Relaxed surfaces of BaK2Si8Ga4Te24 (P422)

Miller indices refer to the conventional cell with roughly a = 8.4 Å, c = 19.7 Å. A slab's termination, or an adsorbate's site, needn't be the most stable one. Unless it was free, the lattice is the bulk crystal's, which may come from another functional.

A (213) slab (4 Ba, 16 Ga, 8 K, 32 Si and 96 Te atoms), relaxed in r2SCAN+rVV10 with the first 55 atoms held:
156
Lattice="18.8667 0 0 -3.7733 22.7572 0 0 0 29.7099" pbc="T T F"
Te 4.548 3.15 12.146
Te -1.843 14.946 12.395
Te 3.729 18.705 12.533
Te 5.627 7.389 12.59
Te 11.313 11.061 12.568
Te 9.369 22.491 12.604
K 5.66 13.502 12.671
Te -0.055 3.508 12.77
Ga 15.093 13.26 12.81
Si 1.887 17.008 12.836
Si 16.98 1.762 12.879
Ga 3.773 5.51 12.904
Ba 0 9.385 12.857
Si 9.433 9.385 12.857
Si 7.547 20.763 12.857
K 13.207 5.267 13.043
Ga 1.887 14.198 14.447
Si 3.773 2.7 14.515
Ga 9.433 6.448 14.541
Si 15.093 10.323 14.494
Si 7.547 17.946 14.473
Si 13.207 21.702 14.494
Te 7.602 4.614 14.699
Te 13.24 8.608 14.715
Te 1.951 0.974 14.768
Te 0.007 12.358 14.831
Te 5.616 16.347 14.837
Te 11.365 20.003 14.797
Te 13.686 16.563 15.215
Te 16.34 1.261 15.267
Te 2.998 4.973 15.324
Te 8.771 8.921 15.26
Te 2.549 8.954 15.318
Te 14.511 12.645 15.33
Te 8.129 12.651 15.342
Te 1.408 16.607 15.291
Te 0.582 20.315 15.341
Te 6.965 20.27 15.263
Te 10.073 1.324 15.378
Te 15.868 5.027 15.419
Te 9.477 16.823 15.669
Te 3.767 12.938 15.841
Te 15.049 20.582 15.807
Te 5.596 1.611 15.878
Te 16.947 9.266 15.863
K -1.887 15.379 15.945
Te 11.265 5.385 16.044
Si 1.887 11.262 16.131
Ba 11.32 11.262 16.131
Ga 7.547 15.137 16.083
Si 13.207 18.885 16.109
Si 0 22.64 16.131
Si 9.433 3.639 16.152
Ga 15.093 7.387 16.178
K 5.66 7.144 16.317
Te 9.481 4.821 8.067
Te 15.178 8.53 8.114
Te 3.91 0.907 8.172
Te 18.161 1.383 8.275
Te 10.483 8.883 8.277
Te 7.591 16.324 8.409
Te 8.902 20.414 8.385
Si 11.106 6.605 8.505
Te 13.188 20.082 8.46
Te 4.909 5.222 8.566
Ga 16.74 10.539 8.627
Te 10.014 12.88 8.645
Ga 5.562 2.851 8.659
Te 17.56 5.146 8.694
Si 9.247 18.142 8.664
Si 14.853 21.89 8.658
Te 11.986 1.232 8.839
Te 4.321 8.865 8.799
Te 16.176 12.881 8.787
Te 15.673 16.617 8.816
Te 2.494 20.249 8.805
Te 5.666 13.266 9.192
Te 7.64 1.5 9.292
Te 13.167 5.556 9.295
Te -0.018 9.154 9.306
K 13.135 11.325 9.427
Te 11.278 16.918 9.411
Te -1.965 20.716 9.403
Si 16.977 7.442 9.498
Si 1.976 22.6 9.525
Ga 11.363 3.607 9.575
Ba 7.47 7.319 9.594
Si 9.476 15.128 9.61
Si 15.107 18.91 9.648
K 1.875 3.486 9.671
Ga 4.459 11.269 9.755
Ga 9.435 12.293 11.113
Si 11.321 0.837 11.223
Ga 17.019 4.562 11.183
Si 3.751 8.417 11.225
Si 15.098 16.072 11.222
Si 1.899 19.83 11.209
Te 15.165 2.726 11.429
Te 1.896 6.725 11.48
Te 7.584 10.455 11.471
Te 13.162 14.491 11.582
Te 0.039 18.155 11.561
Te 5.693 21.904 11.604
Te 16.325 7.024 11.934
Te 1.347 22.169 11.948
Te 10.559 3.12 12.016
Te 3.187 10.762 12.034
Te 2.388 14.692 11.96
Te 9.007 14.687 12.049
Te 10.101 7.065 12.07
Te 15.684 10.801 12.062
Te 8.101 18.437 12.076
Te 14.601 18.409 12.064
Te 13.804 22.191 12.113
Si 9.359 0.842 17.728
Ga 13.232 16.101 17.736
Si 15.113 4.597 17.78
Ga 1.909 8.364 17.826
Si 7.502 12.229 17.776
Si 0.053 19.862 17.775
Te 3.819 21.741 17.837
K 9.404 19.63 17.888
Te 13.302 2.823 17.952
Te 0.016 6.554 18.015
Te 5.635 10.539 18.126
Te 11.313 14.266 18.145
Te -1.806 18.177 18.182
Te 8.742 3.117 18.539
Te -0.572 22.166 18.54
Te 14.389 6.856 18.634
Te 1.303 10.832 18.573
Te 7.004 14.543 18.637
Te 12.722 18.5 18.557
Ga 0.359 16.883 18.743
Te 12.085 22.208 18.662
Te 8.104 6.764 18.824
Ga 7.798 9.139 18.839
Si 13.382 13.113 18.812
Si 5.784 20.605 18.798
Te 0.497 14.42 18.89
Si 2.014 5.398 18.963
Te 13.513 10.75 19.024
Te 1.993 18.82 19.027
Te 9.367 11.183 19.125
Te 15.115 14.795 19.125
Te 16.937 3.511 19.167
Ba 3.704 13.439 19.162
Te 6.244 18.342 19.155
Te 7.359 22.475 19.206
Si 15.12 1.811 19.349
Te 3.712 7.177 19.292
K 16.846 9.434 19.33
Te 2.277 3.144 19.407
Si 10.822 21.763 20.756
Te 9.854 19.794 21.507
Te 14.302 1.256 21.698

A (313) slab (5 Ba, 20 Ga, 10 K, 40 Si and 120 Te atoms), relaxed in r2SCAN+rVV10 with the first 97 atoms held:
195
Lattice="21.4695 0 0 -3.3159 26.4747 0 0 0 30.6753" pbc="T T F"
Te 0.268 10.417 12.845
Te 0.824 5.791 12.903
Te 6.709 14.787 12.885
Te 12.81 23.612 12.945
Te 15.561 1.501 12.989
Te 6.125 19.18 12.969
Ga 13.383 3.021 13.098
Si 5.761 7.444 13.133
Ga 11.725 16.258 13.098
Si 4.103 20.681 13.133
Ba 14.838 20.681 13.133
Ga 19.608 11.867 13.169
Te 9.682 17.86 13.163
Te 9.126 22.064 13.235
Ga 17.95 25.105 13.169
Te 19.064 0.109 13.348
Te 3.722 8.916 13.349
Te 18.5 4.586 13.357
Te 3.137 13.391 13.407
Te 17.43 10.67 14.111
Te 16.865 15.147 14.12
Te 2.081 19.53 14.111
Te 11.253 2.001 14.179
Te 1.496 24.006 14.17
K 9.81 25.43 14.229
Te 10.697 6.205 14.251
Si 16.496 3.411 14.37
Si 8.747 7.818 14.354
Si 1.117 12.24 14.386
Si 14.838 16.648 14.37
Si 7.089 21.055 14.354
Si -0.541 25.478 14.386
K 19.865 7.866 14.51
Te 5.068 22.557 14.519
Te 7.8 0.475 14.603
Te 14.491 4.952 14.55
Te 13.927 9.316 14.594
Te -0.92 13.702 14.747
Te -1.476 18.328 14.69
Te 0.268 2.35 15.318
Te 6.709 6.72 15.357
Te 6.125 11.113 15.441
Te 12.81 15.545 15.418
Te -2.492 24.199 15.375
Te 12.246 19.909 15.461
Ga 19.608 3.8 15.642
Ga 11.725 8.191 15.57
Te 9.682 9.793 15.636
Si 4.103 12.614 15.606
Ba 14.838 12.614 15.606
Ga 17.95 17.038 15.642
Ga 10.067 21.428 15.57
Si 2.445 25.852 15.606
Te 9.126 13.997 15.708
Te 3.722 0.849 15.821
Te 15.749 18.517 15.82
Te 15.184 22.994 15.829
Te 3.137 5.324 15.88
Te 17.43 2.603 16.584
Te 16.865 7.08 16.593
Te 2.081 11.463 16.584
Te 1.496 15.939 16.643
K 9.81 17.363 16.702
Te 7.937 20.409 16.651
Te 7.382 24.612 16.723
Si 14.838 8.581 16.842
Si 7.089 12.988 16.826
Si 13.18 21.818 16.842
Si 5.431 26.226 16.826
Si 1.117 4.173 16.859
Si -0.541 17.411 16.859
Te 5.068 14.49 16.992
Te 11.175 23.36 17.023
K 16.549 26.274 16.983
Te 13.927 1.249 17.066
Te 4.484 18.883 17.076
Te 20.549 5.635 17.22
Te 19.993 10.261 17.163
Te 18.978 16.132 17.848
Te 18.422 20.758 17.791
Te 3.394 25.128 17.83
Te 6.125 3.046 17.914
Te 12.81 7.478 17.89
Te 12.246 11.842 17.934
Ga 11.725 0.124 18.043
Ga 10.067 13.361 18.043
Te 9.682 1.726 18.108
Si 4.103 4.547 18.079
Ba 14.838 4.547 18.079
Ga 17.95 8.971 18.114
Si 2.445 17.785 18.079
Ga 16.292 22.208 18.114
Te 9.126 5.93 18.18
Te 15.749 10.45 18.293
Te 15.184 14.927 18.302
Te 0.406 19.257 18.294
Te -0.178 23.732 18.353
Te 3.465 0.155 7.942
Te 6.475 3.039 8.446
Ga 1.368 1.362 8.864
Te 20.631 0.269 8.996
Te 20.199 4.825 9.119
Si 4.413 1.985 9.405
Te 4.72 13.617 9.383
K -1.814 24.086 9.513
Te 2.429 3.533 9.669
Te 1.917 7.882 9.699
Te 7.742 16.612 9.67
Te 13.927 25.416 9.654
Te 16.093 5.048 9.937
Te 0.536 14.017 9.932
Si 18.25 6.041 9.976
Si 2.708 14.843 10.084
Te 15.595 9.665 10.404
Te 0.146 18.578 10.443
Te 9.409 0.795 10.513
Ba 18.28 2.248 10.642
Si 7.4 2.301 10.669
Ga -0.166 6.746 10.676
Si 5.742 15.535 10.698
Te 12.412 3.694 10.791
Te 9.45 25.743 10.755
Te 19.049 8.173 10.868
Te 18.565 12.568 10.857
Te 3.159 21.446 10.928
Ga 11.71 24.975 10.928
Te 3.634 16.967 10.957
Ga 13.421 10.757 11.318
Ga -1.963 19.721 11.435
Te 11.235 9.766 11.546
Te 17.268 18.727 11.498
Te 5.351 1.16 11.609
K 13.355 7.013 11.728
Te 10.733 14.35 11.652
Te 16.846 23.184 11.668
Te 4.804 5.563 11.766
Si 10.393 2.662 11.887
Si 2.772 7.066 11.906
Si 16.545 11.486 11.853
K -1.787 15.886 11.947
Si 8.772 15.877 11.876
Si 1.123 20.37 11.918
Si 14.848 24.713 11.901
Te 8.374 4.175 12.049
Te 14.513 13.012 12.088
Te 13.931 17.378 12.146
Te 7.781 8.588 12.162
Te -1.474 26.365 12.21
Te -0.873 21.907 12.276
Si 13.018 14.062 18.722
Te 1.514 7.854 19.032
Te 2.09 3.405 19.058
Te 7.928 12.366 19.13
Te 14.094 21.063 19.091
K 9.653 9.261 19.154
Te 13.534 25.408 19.187
Si 14.826 0.464 19.318
Si 7.106 4.939 19.314
Si -0.548 9.33 19.309
Te 7.409 16.69 19.292
Si 5.387 18.215 19.348
K 16.349 18.152 19.25
Si -2.215 22.567 19.335
Te 5.061 6.389 19.497
Te 4.598 10.723 19.452
Te 11.109 15.31 19.551
Te 20.217 1.943 19.739
Te 17.246 24.012 19.736
Te 10.766 19.593 19.756
Ga 8.377 19.001 19.928
Ga 17.943 1.243 20.011
Te 2.929 21.495 20.158
Te 3.367 17.089 20.316
Ba 11.27 22.872 20.349
Te 18.957 8.244 20.395
Si 2.473 9.682 20.447
Te 9.478 25.894 20.393
Te 12.226 3.745 20.452
Ga 10.071 5.317 20.538
Si 0.793 22.877 20.487
K 7.277 0.941 20.594
Te 0.5 11.171 20.718
Te 6.238 20.183 20.694
Te 15.716 2.339 20.756
Te 15.418 6.526 21.051
Si 13.152 5.922 21.189
Si 3.827 23.55 21.188
Te 5.974 24.457 21.327
Si 5.495 9.511 21.407
Te -1.19 21.777 21.521
Te 7.931 4.296 21.604
Te 11.235 7.25 21.942
Te 1.792 24.694 21.994
Te 7.667 8.963 22.069
Te 3.476 8.86 22.64

A (215) slab (4 Ba, 16 Ga, 8 K, 32 Si and 96 Te atoms), relaxed in r2SCAN+rVV10 with the first 58 atoms held:
156
Lattice="18.8667 0 0 0 27.3075 0 0 0 26.7862" pbc="T T F"
Ga 15.093 11.891 11.424
Te 1.93 23.538 11.395
Te 1.951 5.328 11.592
K 5.66 11.689 11.617
Te 11.327 19.002 11.652
Si 16.98 3.292 11.813
Te 11.265 9.916 11.774
Si 7.547 16.945 11.813
Te 16.34 5.725 12.008
K 9.433 22.202 12.009
Te 10.073 5.814 12.101
Te 0.582 19.409 12.078
Te 6.964 19.399 12.068
Ga 0 22 12.202
Si 9.433 8.246 12.297
Te 5.693 15.333 12.438
Te 15.138 1.715 12.515
Te 5.596 6.212 12.517
Te 15.087 19.807 12.494
Si 11.32 26.948 12.693
Ga 1.887 13.195 12.788
Te 10.738 2.086 12.903
Te 1.225 15.767 12.893
Te 13.869 15.813 12.941
Te 4.355 2.148 12.968
Si 3.773 4.595 13.177
Ba 3.773 18.249 13.177
Si 13.207 18.249 13.177
Te 18.822 2.519 13.356
Te 0.055 11.452 13.381
Te 9.4 16.248 13.395
Te 9.39 25.483 13.43
Ga 5.66 23.303 13.566
Si 15.093 9.55 13.661
Te 17.459 25.783 13.745
Te 5.181 25.844 13.808
Te 14.318 11.95 13.901
Te 8.322 12.026 13.981
Si 16.98 0.944 14.056
Te 13.25 26.145 14.123
Ga 7.547 14.498 14.152
Te 13.271 7.935 14.32
K 16.98 14.296 14.345
Te 3.78 21.609 14.38
Si 9.433 5.899 14.541
Te 3.718 12.523 14.501
Si 0 19.552 14.541
Te 8.794 8.332 14.736
K 1.887 24.809 14.737
Te 2.526 8.421 14.829
Te 11.903 22.016 14.806
Te 18.284 22.006 14.796
Ga 11.32 24.607 14.93
Si 1.887 10.853 15.025
Te 7.591 4.322 15.243
Te 16.916 8.819 15.245
Te 17.013 17.94 15.166
Te 7.54 22.414 15.222
Te 14.453 24.921 7.575
Te 14.897 6.106 8.007
Te 10.726 6.805 8.183
Te 13.831 20.745 8.321
Te 3.961 6.859 8.444
Te 18.188 7.57 8.414
Te 1.13 20.675 8.476
Te 9.593 21.082 8.731
Si 11.153 4.589 8.759
Te 0.121 16.257 8.775
Ga 1.663 18.349 8.808
Te 14.24 16.658 8.85
Si 13.717 23.162 8.867
Te 5 3.187 8.998
Te 9.43 2.853 9.059
Ga 1.729 7.962 9.204
Te 17.683 3.296 9.401
Te 8.098 16.809 9.353
K 16.942 19.252 9.376
Si 16.798 5.675 9.463
Te 13.268 3.55 9.586
Te 13.224 12.664 9.64
Si 14.857 14.5 9.62
Si 5.415 1.021 9.711
Ga 8.237 19.376 9.727
Te 18.45 26.802 9.691
Te 3.772 17.159 9.803
Te 8.621 13.192 9.938
Te 3.748 26.503 9.923
Te 2.477 13.124 10.232
Te 11.868 26.809 10.244
Si 11.387 1.969 10.43
Si 1.894 15.553 10.423
Ba 11.222 15.486 10.487
Si 18.729 24.652 10.513
Te 7.645 8.848 10.618
Ga 9.225 10.9 10.561
Te 16.919 13.67 10.636
Te 7.48 27.263 10.627
Te 16.952 22.946 10.716
K 13.209 7.059 10.786
Ga 13.177 20.691 10.846
Si 3.762 6.977 10.953
Te 6.151 23.175 11.02
Te 12.779 23.26 11.177
Te 2.724 9.276 11.269
Te 15.849 9.409 11.267
Si 5.661 25.631 11.327
Si 3.814 2.327 15.441
Ga 13.231 15.83 15.511
K 13.2 2.072 15.621
Te 3.197 4.756 15.619
Te 12.615 18.399 15.642
Te 15.854 4.76 15.738
Te 6.438 18.466 15.781
Si 15.126 7.207 15.875
Si 5.633 20.902 15.902
Ba 15.12 20.91 15.96
Te 11.399 14.02 16.08
Te 1.945 0.798 16.238
Te 11.228 5.133 16.195
Te 1.835 18.875 16.163
Si 9.586 3.275 16.264
Ga 0.262 16.803 16.3
Ga 16.973 25.935 16.305
Si 7.611 12.169 16.404
Te 16.499 1.175 16.515
Te 6.929 14.581 16.695
Te 5.747 1.65 16.927
Te 0.547 14.494 16.887
K 9.635 17.033 16.918
Si 1.308 8.453 17.001
Te 5.781 10.511 17.002
Te 9.997 1.116 17.057
Te 15.012 24.333 17.141
Ga 4.111 27.011 17.099
Te 15.044 15.062 17.228
Si 13.434 13.183 17.256
Si 11.472 22.129 17.302
Te 1.113 10.885 17.44
Te 10.815 24.552 17.564
Te 4.331 24.635 17.738
Si 14.605 4.826 17.89
Te 9.47 11.284 17.891
Si 7.791 9.459 18.002
Ga 7.259 19.706 17.968
Te 18.829 25.004 17.98
Si 17.039 23.351 18.133
Te 0.285 6.722 18.151
Te 13.772 11.073 18.15
Te 14.283 7.233 18.273
Ba 7.503 23.733 18.333
Te 5.118 21.116 18.401
Te 9.674 20.427 18.523
Te 8.098 7.258 18.644
Te 13.149 21.296 18.824
Te 17.177 21.115 18.87
Te 13.631 3.084 19.079

A (214) slab (4 Ba, 16 Ga, 8 K, 32 Si and 96 Te atoms), relaxed in r2SCAN+rVV10 with the first 78 atoms held:
156
Lattice="18.8667 0 0 7.5467 24.8507 0 0 0 30.3353" pbc="T T F"
Te 9.4 2.57 12.394
Ba 3.773 4.584 12.396
Si 13.207 4.584 12.396
Si 16.98 17.009 12.396
Te 20.817 19.057 12.4
Te 21.865 23.094 12.425
Te 15.868 23.16 12.512
Si 11.32 13.283 12.87
Te 15.138 15.365 12.921
Te 16.34 19.406 12.858
Ga 7.547 0.748 12.954
Te 10.073 19.484 12.96
K 16.98 0.527 13.123
Te 11.265 23.598 13.084
Ga 5.66 9.565 13.338
Te 10.738 15.691 13.348
Te 9.39 11.746 13.442
Te 23.222 15.746 13.419
Te 24.463 19.834 13.417
Si 9.433 21.88 13.422
Te 17.459 12.01 13.788
Te 18.822 16.072 13.845
Si 18.867 5.729 13.895
Te 5.181 12.063 13.858
Si 22.64 18.155 13.895
Te 3.78 7.791 13.961
Te 13.25 12.328 14.204
Te 17.013 4.058 14.34
Te 11.903 8.149 14.429
Te 18.284 8.141 14.418
Si 16.98 14.429 14.369
Ga 13.207 1.894 14.452
K 20.753 10.932 14.667
Te 12.545 4.44 14.839
Ga 11.32 10.71 14.837
Te 11.375 0.097 14.851
Te 6.322 4.48 14.892
Te 7.54 8.499 14.886
Si 15.093 23.026 14.921
Te 6.772 0.535 15.423
Te 1.853 4.862 15.392
Si 5.66 6.875 15.394
Ba 15.093 6.875 15.394
Si 9.433 19.301 15.394
Te 13.271 21.349 15.398
Te 0.775 0.601 15.51
Si 22.64 15.575 15.868
Te 7.591 17.657 15.918
Te 8.794 21.698 15.855
Ga 18.867 3.04 15.951
Te 21.393 21.776 15.957
Te 15.038 1.039 16.082
K 9.433 2.818 16.121
Ga 16.98 11.856 16.336
Te 22.058 17.983 16.345
Te 20.71 14.038 16.44
Te 15.675 18.037 16.416
Te 16.916 22.126 16.414
Si 20.753 24.172 16.419
Te 9.912 14.302 16.786
Te 11.275 18.364 16.843
Si 11.32 8.021 16.893
Te 16.501 14.355 16.855
Si 15.093 20.447 16.893
Te 15.1 10.083 16.959
Te 5.704 14.62 17.201
Te 9.467 6.35 17.338
Te 4.356 10.441 17.427
Te 10.738 10.432 17.416
Si 9.433 16.721 17.366
Ga 5.66 4.186 17.45
K 13.207 13.224 17.665
Te 3.828 2.389 17.848
Te 4.998 6.732 17.837
Ga 22.64 13.002 17.835
Si 18.867 0.467 17.918
Te 17.642 6.772 17.89
Te 18.86 10.79 17.884
Te 14.185 3.438 7.91
Te 9.615 7.859 8.228
Te 20.753 24.202 8.285
Si 14.79 1.228 8.425
Te 8.099 3.537 8.442
Te 16.202 24.729 8.662
Te 3.374 4.178 8.836
Te 10.063 24.796 8.846
Te 15.219 20.4 8.894
Te 10.629 20.906 8.945
Ga 8.279 6.054 9.066
Ga 16.865 22.403 9.094
Te 16.878 0.349 9.36
Ba 11.233 2.08 9.426
Te 24 17.208 9.549
Te 23.339 20.846 9.495
Te 9.408 16.891 9.576
Si 11.077 18.701 9.565
Si 2.392 2.233 9.698
Ga 22.662 23.283 9.933
Te 22.689 13.136 10
Si 5.478 14.967 10.038
Te 17.598 17.146 9.973
Te 18.926 21.18 9.99
K 13.229 23.151 10.034
Te 11.874 13.461 10.406
Te 13.124 17.618 10.437
Si 17.042 19.557 10.411
Te 11.423 5.504 10.81
Te 6.23 9.725 10.799
Si 7.53 3.428 10.9
Ga 13.129 7.495 10.939
Te 7.511 13.828 10.891
Si 11.32 15.86 10.904
Te 12.913 9.891 11.094
Te 20.766 10.218 11.238
Te 5.687 1.761 11.381
Te 6.957 5.856 11.372
Si 5.688 12.101 11.387
Ga 9.443 24.389 11.391
Te 19.433 5.826 11.453
K 9.588 8.736 11.573
Te 7.606 22.62 11.841
Te 1.246 2.109 11.892
Te 13.853 2.164 11.924
Te 15.143 6.129 11.891
Si 22.645 20.743 11.896
Ga 19.5 8.362 12.08
Si 17.187 9.078 17.785
Ga 11.571 5.093 18.318
Ba 7.454 9.49 18.256
Te 24.606 23.582 18.308
Te 13.157 7.158 18.413
Si 20.669 21.621 18.352
Te 18.151 2.825 18.456
Te 11.903 2.739 18.645
Si 14.489 17.868 18.585
Te 18.89 19.822 18.733
Si 5.834 1.389 18.94
K 1.882 5.321 18.887
Te 20.056 23.983 18.852
K 5.594 17.681 19.047
Te 7.488 3.225 19.064
Ga 8.668 14.075 19.052
Te 14.37 20.214 19.32
Te 9.374 24.41 19.422
Te 8.261 20.309 19.46
Te 13.618 24.048 19.65
Te 13.525 16.1 19.759
Te 8.883 16.553 19.816
Si 20.862 18.785 19.781
Si 7.554 22.749 19.83
Te 22.435 20.698 19.966
Te 7.594 12.262 20.271
Te 21.244 16.563 20.337
Si 6.99 20.162 21.592
Te 25.603 22.521 22.232
Te 6.002 18.321 22.596
